Relaxed point defects in Th2NiS4 (P21)

Each is one defect in a periodic cell, named by the atoms that it adds and removes. Nearby atoms may have rearranged, and its site needn't be the most stable one. Unless it was free, the lattice is the bulk crystal's, which may come from another functional.

One S vacancy (Ni12S47Th24), relaxed in r2SCAN:
83
Lattice="7.2772 -7.1537 -6.562 7.2772 7.1537 -6.562 19.1717 0 0.0901" pbc="T T T"
Ni 14.115 1.219 -11.777
Ni 20.446 1.175 -11.784
Ni 26.905 1.204 -11.75
S 17.072 -1.662 -11.466
S 24.57 1.591 -11.46
S 29.845 -1.625 -11.402
S 18.158 1.612 -11.443
S 30.979 1.625 -11.399
Th 16.008 3.161 -10.154
Th 22.369 3.179 -10.14
Th 28.779 3.182 -10.107
S 13.473 -2.835 -9.944
S 19.909 -2.812 -9.946
S 26.246 -2.834 -9.922
S 14.752 0.737 -9.68
S 21.148 0.751 -9.678
S 27.544 0.753 -9.645
Th 12.243 -0.391 -9.479
Th 18.644 -0.399 -9.47
Th 25.024 -0.398 -9.487
S 11.17 -5.183 -8.174
S 17.553 -5.165 -8.15
S 10.052 -1.968 -8.155
S 16.438 -1.975 -8.155
S 22.85 -1.965 -8.159
S 11.191 1.963 -8.177
S 17.548 1.961 -8.153
S 10.074 5.167 -8.175
S 23.987 -5.219 -8.117
S 23.964 1.939 -8.141
S 22.839 5.18 -8.126
Ni 14.104 -2.381 -7.835
Ni 20.525 -2.366 -7.838
Ni 26.913 -2.349 -7.834
Ni 20.513 4.786 -7.816
Ni 26.914 4.788 -7.803
Th 9.202 -6.786 -6.861
Th 9.193 0.387 -6.872
Th 21.968 -6.772 -6.816
Th 15.574 0.351 -6.832
Th 21.978 0.373 -6.83
S 13.013 -0.724 -6.723
S 19.424 -0.721 -6.727
S 25.814 -0.704 -6.738
S 19.393 6.432 -6.698
S 25.82 6.429 -6.683
S 12.957 6.511 -6.706
S 7.947 -4.314 -6.354
S 14.307 -4.327 -6.321
S 20.723 -4.287 -6.293
S 14.297 2.775 -6.265
S 7.917 2.852 -6.343
S 20.742 2.858 -6.284
Th 18.182 3.942 -6.278
Th 11.767 -3.197 -6.166
Th 18.164 -3.204 -6.191
Th 24.585 -3.187 -6.174
Th 11.824 3.962 -6.193
Th 24.546 3.955 -6.167
Ni 6.836 1.218 -5.19
Ni 13.215 1.17 -5.153
Ni 19.64 1.219 -5.175
S 16.185 5.458 -5.002
S 16.181 -1.638 -4.87
S 22.575 -1.637 -4.854
S 10.904 1.635 -4.908
S 17.327 1.604 -4.896
S 9.7 -1.62 -4.844
S 23.707 1.601 -4.845
Th 8.709 3.184 -3.597
Th 15.144 3.159 -3.572
S 6.298 -2.687 -3.484
Th 21.489 3.2 -3.529
S 12.581 -2.839 -3.348
S 18.992 -2.827 -3.335
S 7.537 0.634 -3.164
S 20.295 0.737 -3.083
S 13.905 0.758 -3.062
Th 4.921 -0.359 -2.936
Th 11.338 -0.367 -2.874
Th 17.764 -0.387 -2.875
Ni 8.797 -1.174 -2.64
Th 8.316 0.309 -0.33
